Relaxed crystal structures

Na2Ni7O14 (P-1), relaxed in r2SCANh:
{"group": "P-1", "cell": {"a": 4.781, "b": 6.493, "c": 8.989, "alpha": 100.86, "beta": 94.43, "gamma": 103.48}, "sites": [["Na", "2i", 0.1304, 0.7723, 0.2844], ["Ni", "1a", 0, 0, 0], ["Ni", "2i", 0.1309, 0.2742, 0.2859], ["Ni", "2i", 0.291, 0.5764, 0.5715], ["Ni", "2i", 0.437, 0.8622, 0.8575], ["O", "2i", 0.0033, 0.7091, 0.5275], ["O", "2i", 0.1357, 0.9863, 0.8118], ["O", "2i", 0.1707, 0.6053, 0.765], ["O", "2i", 0.2637, 0.2571, 0.0948], ["O", "2i", 0.2986, 0.8787, 0.0483], ["O", "2i", 0.3939, 0.5337, 0.3732], ["O", "2i", 0.4144, 0.1369, 0.3232]]}
